Relaxed surfaces of Zr2InN (P63/mmc)

Miller indices refer to the conventional cell with roughly a = 3.3 Å, c = 14.9 Å. A slab's termination, or an adsorbate's site, needn't be the most stable one. Unless it was free, the lattice is the bulk crystal's, which may come from another functional.

A (0001) slab with H added as an adsorbate (HIn8N8Zr16), relaxed in r2SCAN with the first 16 atoms held:
33
Lattice="6.5793 0 0 -3.2897 5.6979 0 0 0 27.4383" pbc="T T F"
In 0 1.899 6.211
In 3.29 1.899 6.211
In -1.645 4.748 6.211
In 1.645 4.748 6.211
Zr 1.645 0.95 8.715
Zr 4.934 0.95 8.715
Zr 0 3.799 8.715
Zr 3.29 3.799 8.715
N 0 0 9.979
N 3.29 0 9.979
N -1.645 2.849 9.979
N 1.645 2.849 9.979
Zr 0 1.899 11.231
Zr 3.29 1.899 11.231
Zr -1.645 4.748 11.231
Zr 1.645 4.748 11.231
In 1.645 0.95 13.696
In 4.935 0.952 13.697
In -0.002 3.797 13.697
In 3.291 3.798 13.698
Zr -0.004 1.901 16.184
Zr 3.294 1.901 16.184
Zr -1.645 4.744 16.184
Zr 1.645 4.748 16.17
N -1.645 2.849 17.392
N 1.645 2.853 17.412
N 0.004 5.695 17.412
N 3.286 5.696 17.412
Zr 1.645 0.95 18.641
Zr 4.935 0.953 18.638
Zr -0.003 3.797 18.638
Zr 3.293 3.797 18.639
H 1.643 4.749 19.596

A (0001) slab with H added as an adsorbate (HIn8N8Zr16), relaxed in r2SCAN with the first 16 atoms held:
33
Lattice="6.5793 0 0 -3.2897 5.6979 0 0 0 27.4383" pbc="T T F"
In 0 1.899 6.211
In 3.29 1.899 6.211
In -1.645 4.748 6.211
In 1.645 4.748 6.211
Zr 1.645 0.95 8.715
Zr 4.934 0.95 8.715
Zr 0 3.799 8.715
Zr 3.29 3.799 8.715
N 0 0 9.979
N 3.29 0 9.979
N -1.645 2.849 9.979
N 1.645 2.849 9.979
Zr 0 1.899 11.231
Zr 3.29 1.899 11.231
Zr -1.645 4.748 11.231
Zr 1.645 4.748 11.231
In 1.647 0.951 13.7
In 4.932 0.951 13.7
In 0 3.799 13.692
In 3.29 3.796 13.7
Zr 0 1.908 16.175
Zr 3.29 1.899 16.19
Zr -1.637 4.744 16.175
Zr 1.637 4.744 16.175
N 0 0 17.337
N 3.29 0.015 17.419
N 1.658 2.841 17.419
N 4.922 2.841 17.419
Zr 0 3.799 18.622
Zr 1.61 0.93 18.663
Zr 4.969 0.93 18.663
Zr 3.29 3.839 18.663
H 0 0 19.804
